Relaxed structures: P63/mmc LaSeF(0001) on R-3c Al2O3(0001)

4 cells of LaSeF(0001) on 3 of Al2O3(0001), with [2-1-10] along [10-10]; the film is strained by −2.2% and −2.2% in the plane and +1.6% along its normal. The learned potential PET-MAD placed the film on the substrate, for up to three pairs of terminations. DFT then relaxed up to 6 Å on each side of the interface, with the rest of the substrate held and the rest of the film rigid, and the same atoms of each slab alone.

The interface (48 Al, 20 F, 20 La, 72 O and 20 Se atoms), relaxed in r2SCAN+rVV10:
180
Lattice="0 8.2256 0 -7.1236 -4.1128 0 0 0 53.76" pbc="T T F"
Al -2.374 -1.37 7.299
Al -4.748 2.742 7.299
Al 0.001 2.742 7.299
O -6.32 -2.845 7.492
O -4.053 -1.332 7.491
O -6.249 0.062 7.492
O -1.5 0.062 7.492
O -3.945 1.268 7.492
O -6.427 2.781 7.491
O -1.678 2.781 7.491
O -3.874 4.175 7.492
O -1.571 5.381 7.492
Al -2.374 1.37 8.374
Al -4.749 5.483 8.374
Al 0 5.483 8.374
Al -4.749 0 8.638
Al 0 0 8.638
Al -2.374 4.112 8.638
O -5.489 -1.463 9.638
O -3.112 0.089 9.639
O -5.646 1.371 9.639
O -0.896 1.371 9.639
O -3.115 2.649 9.638
O -5.486 4.202 9.639
O -0.737 4.202 9.639
O -3.271 5.484 9.639
O -0.74 6.762 9.638
Al -4.749 2.741 10.513
Al 0 2.741 10.513
Al -2.374 6.854 10.513
Al -4.749 -2.742 10.97
Al -2.375 1.371 10.97
Al 0 5.484 10.97
O -6.396 -2.631 11.816
O -3.829 -1.371 11.816
O -6.396 -0.111 11.816
O -1.647 -0.111 11.816
O -4.022 1.482 11.816
O -6.203 2.742 11.816
O -1.454 2.742 11.816
O -4.022 4.001 11.816
O -1.647 5.595 11.816
Al -4.749 0 12.654
Al 0 0 12.654
Al -2.374 4.113 12.654
Al -2.374 -1.371 13.136
Al -4.749 2.742 13.136
Al 0 2.742 13.136
O -5.476 -1.259 13.974
O -3.295 0 13.974
O -5.476 1.26 13.974
O -0.727 1.259 13.974
O -3.102 2.853 13.974
O -5.669 4.113 13.974
O -0.92 4.113 13.974
O -3.102 5.372 13.974
O -0.727 6.966 13.974
Al -4.749 -2.742 14.812
Al -2.374 1.371 14.812
Al 0 5.484 14.812
Al -4.749 0 15.295
Al 0 0 15.295
Al -2.374 4.113 15.295
O -6.203 -2.742 16.133
O -4.022 -1.482 16.133
O -6.396 0.111 16.133
O -1.647 0.111 16.133
O -3.829 1.371 16.133
O -6.396 2.63 16.133
O -1.647 2.631 16.133
O -4.022 4.224 16.133
O -1.454 5.484 16.133
Al -2.374 -1.371 16.971
Al -4.749 2.742 16.971
Al 0 2.742 16.971
Al -4.749 -2.742 17.454
Al -2.374 1.371 17.454
Al 0 5.484 17.454
O -5.669 -1.371 18.292
O -3.102 -0.111 18.292
O -5.476 1.482 18.292
O -0.727 1.482 18.292
O -3.295 2.742 18.292
O -5.476 4.001 18.292
O -0.727 4.001 18.292
O -3.102 5.595 18.292
O -0.92 6.855 18.292
Al -4.745 0.005 19.133
Al -2.373 4.11 19.122
Al -0.004 8.222 19.134
Al -2.384 -1.362 19.607
Al -4.745 2.74 19.615
Al 0 2.735 19.605
O -3.85 4.131 20.44
O -6.372 -2.861 20.469
O -4.04 -1.276 20.452
O -6.239 0.002 20.488
O -1.466 -0.004 20.467
O -4.031 1.265 20.46
O -6.39 2.835 20.482
O -1.624 2.849 20.457
O -1.642 5.4 20.465
Al -4.751 5.476 21.402
Al -0.011 5.499 21.407
Al -2.37 1.363 21.454
Al -4.777 -0.006 21.732
Al -7.099 4.103 21.746
Al -2.4 4.139 21.704
O -3.029 2.707 22.529
O -5.501 -1.461 22.625
O -3.218 0.114 22.593
O -0.848 1.296 22.603
O -0.833 4.292 22.648
O -3.305 5.449 22.599
O -0.731 6.817 22.647
O -5.659 1.316 22.677
O -5.513 4.124 22.709
Al -2.435 -1.328 23.026
Al -0.097 2.772 22.991
Al -4.602 2.639 23.167
F -6.945 -1.129 24.704
F -2.352 6.545 24.719
La -0.055 5.693 24.84
La -5.125 -2.826 24.912
Se -4.435 2.564 25.538
Se -0.313 0.215 26.833
Se -3.974 -1.71 27.227
Se -0.521 4.403 27.28
F -1.779 2.33 28.902
La -6.38 -1.77 29.013
F -5.107 0.448 28.969
F -5.115 4.3 28.979
La -2.779 0.271 29.094
La -6.423 2.38 29.102
La -2.787 4.48 29.209
F -1.615 6.522 29.221
Se -3.996 -1.735 31.192
Se -0.434 0.321 31.192
Se -3.996 2.378 31.192
Se -0.434 4.434 31.192
F -6.37 -1.735 33.273
La -5.183 0.321 33.273
F -2.808 0.321 33.273
F -6.37 2.378 33.273
La -1.621 2.378 33.273
La -5.183 4.434 33.273
F -2.808 4.434 33.273
La -1.621 6.491 33.273
Se -3.996 -1.735 35.353
Se -0.434 0.321 35.353
Se -3.996 2.378 35.353
Se -0.434 4.434 35.353
La -6.37 -1.735 37.434
F -5.183 0.321 37.434
La -2.808 0.321 37.434
La -6.37 2.378 37.434
F -1.621 2.378 37.434
F -5.183 4.434 37.434
La -2.808 4.434 37.434
F -1.621 6.491 37.434
Se -3.996 -1.735 39.514
Se -0.434 0.321 39.514
Se -3.996 2.378 39.514
Se -0.434 4.434 39.514
F -6.394 -1.734 41.578
La -5.173 0.321 41.601
F -2.791 0.321 41.602
F -6.394 2.378 41.578
La -1.633 2.377 41.605
La -5.173 4.433 41.601
F -2.791 4.434 41.602
La -1.633 6.49 41.605
Se -3.977 -1.737 43.649
Se -3.977 2.376 43.649
Se -0.426 0.323 43.712
Se -0.426 4.436 43.712
La -6.139 -1.735 45.336
La -6.139 2.378 45.336
F -5.838 0.321 46.496
F -5.838 4.434 46.496

The strained slab of P63/mmc LaSeF(0001) alone (20 F, 20 La and 20 Se atoms), relaxed in r2SCAN+rVV10:
60
Lattice="0 8.2256 0 -7.1236 -4.1128 0 0 0 35.84" pbc="T T F"
F -5.684 -1.74 6.746
F -5.684 2.373 6.747
La -5.425 0.317 7.927
La -5.425 4.43 7.927
Se -4.028 -1.739 9.552
Se -0.492 0.317 9.606
Se -4.028 2.373 9.552
Se -0.492 4.43 9.606
La -6.416 -1.739 11.677
F -5.194 0.317 11.669
La -2.83 0.317 11.69
La -6.416 2.374 11.677
F -1.672 2.373 11.669
F -5.194 4.43 11.669
La -2.83 4.43 11.69
F -1.672 6.486 11.669
Se -4.026 -1.738 13.76
Se -0.464 0.318 13.76
Se -4.026 2.374 13.76
Se -0.464 4.431 13.76
F -6.401 -1.738 15.841
La -5.213 0.318 15.841
F -2.839 0.318 15.841
F -6.401 2.374 15.841
La -1.652 2.374 15.841
La -5.213 4.431 15.841
F -2.839 4.431 15.841
La -1.652 6.487 15.841
Se -4.026 -1.738 17.922
Se -0.464 0.318 17.922
Se -4.026 2.374 17.922
Se -0.464 4.431 17.922
La -6.401 -1.738 20.002
F -5.213 0.318 20.002
La -2.839 0.318 20.002
La -6.401 2.374 20.002
F -1.652 2.374 20.002
F -5.213 4.431 20.002
La -2.839 4.431 20.002
F -1.652 6.487 20.002
Se -4.026 -1.738 22.083
Se -0.464 0.318 22.083
Se -4.026 2.374 22.083
Se -0.464 4.431 22.083
F -6.425 -1.738 24.146
F -6.425 2.375 24.146
La -5.204 0.317 24.17
F -2.822 0.318 24.171
La -1.664 2.374 24.173
La -5.204 4.43 24.17
F -2.822 4.43 24.171
La -1.664 6.487 24.173
Se -4.007 -1.741 26.217
Se -4.007 2.372 26.217
Se -0.457 0.32 26.281
Se -0.457 4.433 26.281
La -6.17 -1.738 27.904
La -6.17 2.374 27.904
F -5.868 0.318 29.064
F -5.868 4.43 29.064

The interface (48 Al, 20 F, 20 La, 72 O and 20 Se atoms), relaxed in r2SCAN+rVV10:
180
Lattice="0 8.2256 0 -7.1236 -4.1128 0 0 0 51.84" pbc="T T F"
Al -2.374 -1.37 6.697
Al -4.748 2.742 6.697
Al 0.001 2.742 6.697
O -6.32 -2.845 6.89
O -4.053 -1.332 6.889
O -6.249 0.062 6.89
O -1.5 0.062 6.89
O -3.945 1.268 6.89
O -6.427 2.781 6.889
O -1.678 2.781 6.889
O -3.874 4.175 6.89
O -1.571 5.381 6.89
Al -2.374 1.37 7.772
Al -4.749 5.483 7.772
Al 0 5.483 7.772
Al -4.749 0 8.036
Al 0 0 8.036
Al -2.374 4.112 8.036
O -5.489 -1.463 9.036
O -3.112 0.089 9.037
O -5.646 1.371 9.037
O -0.896 1.371 9.037
O -3.115 2.649 9.036
O -5.486 4.202 9.037
O -0.737 4.202 9.037
O -3.271 5.484 9.037
O -0.74 6.762 9.036
Al -4.749 2.741 9.911
Al 0 2.741 9.911
Al -2.374 6.854 9.911
Al -4.749 -2.742 10.368
Al -2.375 1.371 10.368
Al 0 5.484 10.368
O -6.396 -2.631 11.214
O -3.829 -1.371 11.214
O -6.396 -0.111 11.214
O -1.647 -0.111 11.214
O -4.022 1.482 11.214
O -6.203 2.742 11.214
O -1.454 2.742 11.214
O -4.022 4.001 11.214
O -1.647 5.595 11.214
Al -4.749 0 12.052
Al 0 0 12.052
Al -2.374 4.113 12.052
Al -2.374 -1.371 12.534
Al -4.749 2.742 12.534
Al 0 2.742 12.534
O -5.476 -1.259 13.373
O -3.295 0 13.373
O -5.476 1.26 13.373
O -0.727 1.259 13.373
O -3.102 2.853 13.373
O -5.669 4.113 13.373
O -0.92 4.113 13.373
O -3.102 5.372 13.373
O -0.727 6.966 13.373
Al -4.749 -2.742 14.21
Al -2.374 1.371 14.21
Al 0 5.484 14.21
Al -4.749 0 14.693
Al 0 0 14.693
Al -2.374 4.113 14.693
O -6.203 -2.742 15.531
O -4.022 -1.482 15.531
O -6.396 0.111 15.531
O -1.647 0.111 15.531
O -3.829 1.371 15.531
O -6.396 2.63 15.531
O -1.647 2.631 15.531
O -4.022 4.224 15.531
O -1.454 5.484 15.531
Al -2.374 -1.371 16.369
Al -4.749 2.742 16.369
Al 0 2.742 16.369
Al -4.749 -2.742 16.852
Al -2.374 1.371 16.852
Al 0 5.484 16.852
O -5.669 -1.371 17.69
O -3.102 -0.111 17.69
O -5.476 1.482 17.69
O -0.727 1.482 17.69
O -3.295 2.742 17.69
O -5.476 4.001 17.69
O -0.727 4.001 17.69
O -3.102 5.595 17.69
O -0.92 6.855 17.69
Al -4.73 0.001 18.535
Al -0.012 8.206 18.542
Al -2.381 4.133 18.555
Al -0.001 2.737 18.927
Al -2.375 -1.365 19.016
Al -4.745 2.747 19.016
O -1.465 0.013 19.845
O -4.005 1.264 19.837
O -6.394 2.863 19.843
O -6.391 -2.768 19.934
O -4.018 -1.28 19.858
O -6.273 -0.048 19.898
O -1.583 2.824 19.922
O -3.831 4.122 19.889
O -1.643 5.384 19.859
Al -2.383 1.356 20.891
Al -4.713 5.495 20.931
Al -0.021 5.506 20.867
Al -4.731 -0.005 21.127
Al -7.117 4.105 21.152
Al -2.384 4.14 21.191
Al -7.119 -1.368 21.654
O -5.617 1.333 21.899
O -5.443 -1.399 22.023
O -3.18 0.101 21.993
O -0.872 1.313 22.001
O -3.091 2.712 22.039
O -5.536 4.203 22.04
O -0.794 4.218 22.017
O -0.7 6.812 21.99
O -3.216 5.466 22.089
Al -2.344 -1.32 22.41
Al -4.762 2.719 22.373
Se -1.737 -0.32 24.746
Se -5.268 1.812 24.731
F -0.316 2.148 26.004
F -3.862 4.229 26.026
La -2.838 1.887 26.315
La -6.405 3.949 26.328
F -4.049 -0.173 26.681
La -6.328 -0.035 26.716
F -0.46 5.984 26.695
La -2.768 6.128 26.802
Se -5.238 -2.227 28.616
Se -1.569 -0.017 28.646
Se -5.131 2.03 28.641
Se -1.646 3.922 28.616
F -6.359 -0.092 30.721
La -3.984 -0.092 30.721
F -2.797 1.964 30.721
La -0.422 1.964 30.721
F -6.359 4.021 30.721
La -3.984 4.021 30.721
F -2.797 6.077 30.721
La -0.422 6.077 30.721
Se -5.171 -2.149 32.802
Se -1.609 -0.092 32.802
Se -5.171 1.964 32.802
Se -1.609 4.021 32.802
La -6.359 -0.092 34.882
F -3.984 -0.092 34.882
La -2.797 1.964 34.882
F -0.422 1.964 34.882
La -6.359 4.021 34.882
F -3.984 4.021 34.882
La -2.797 6.077 34.882
F -0.422 6.077 34.882
Se -5.171 -2.149 36.963
Se -1.609 -0.092 36.963
Se -5.171 1.964 36.963
Se -1.609 4.021 36.963
F -6.359 -0.092 39.044
La -3.984 -0.092 39.044
F -2.797 1.964 39.044
La -0.422 1.964 39.044
F -6.359 4.021 39.044
La -3.984 4.021 39.044
F -2.797 6.077 39.044
La -0.422 6.077 39.044
Se -5.127 -2.074 41.109
Se -1.658 -0.176 41.14
Se -5.22 1.88 41.14
Se -1.565 4.095 41.109
La -2.751 2.038 42.972
La -6.312 4.095 42.972
F -0.466 1.882 43.066
F -4.028 3.938 43.066
La -6.404 -0.185 43.479
La -2.842 5.984 43.479
F -3.839 0.149 43.808
F -0.278 6.318 43.808
Se -5.274 -2.336 45.081
Se -1.712 3.833 45.081

The strained slab of P63/mmc LaSeF(0001) alone (20 F, 20 La and 20 Se atoms), relaxed in r2SCAN+rVV10:
60
Lattice="0 8.2256 0 -7.1236 -4.1128 0 0 0 33.6" pbc="T T F"
Se -1.669 -0.213 6.592
Se -5.232 1.844 6.592
F -0.254 2.245 7.887
F -3.813 4.3 7.886
La -2.813 1.92 8.236
La -6.375 3.977 8.236
F -3.998 -0.133 8.588
F -0.436 6.037 8.587
La -6.28 0.028 8.676
La -2.718 6.197 8.676
Se -5.186 -2.189 10.527
Se -1.624 3.98 10.527
Se -1.531 0.029 10.559
Se -5.092 2.085 10.56
F -6.322 -0.044 12.638
La -3.947 -0.044 12.638
F -2.76 2.012 12.638
La -0.385 2.012 12.638
F -6.322 4.069 12.638
La -3.947 4.069 12.638
F -2.76 6.125 12.638
La -0.385 6.125 12.638
Se -5.134 -2.1 14.719
Se -1.572 -0.044 14.719
Se -5.134 2.012 14.719
Se -1.572 4.069 14.719
La -6.322 -0.044 16.799
F -3.947 -0.044 16.799
La -2.76 2.012 16.799
F -0.385 2.012 16.799
La -6.322 4.069 16.799
F -3.947 4.069 16.799
La -2.76 6.125 16.799
F -0.385 6.125 16.799
Se -5.134 -2.1 18.88
Se -1.572 -0.044 18.88
Se -5.134 2.012 18.88
Se -1.572 4.069 18.88
F -6.322 -0.044 20.961
La -3.947 -0.044 20.961
F -2.76 2.012 20.961
La -0.385 2.012 20.961
F -6.322 4.069 20.961
La -3.947 4.069 20.961
F -2.76 6.125 20.961
La -0.385 6.125 20.961
Se -5.09 -2.026 23.026
Se -1.528 4.144 23.026
Se -1.621 -0.128 23.057
Se -5.183 1.928 23.057
La -2.714 2.087 24.889
La -6.275 4.143 24.889
F -0.429 1.93 24.983
F -3.991 3.987 24.983
La -6.367 -0.137 25.396
La -2.805 6.032 25.396
F -3.802 0.197 25.725
F -0.24 6.366 25.725
Se -5.237 -2.288 26.998
Se -1.675 3.881 26.998
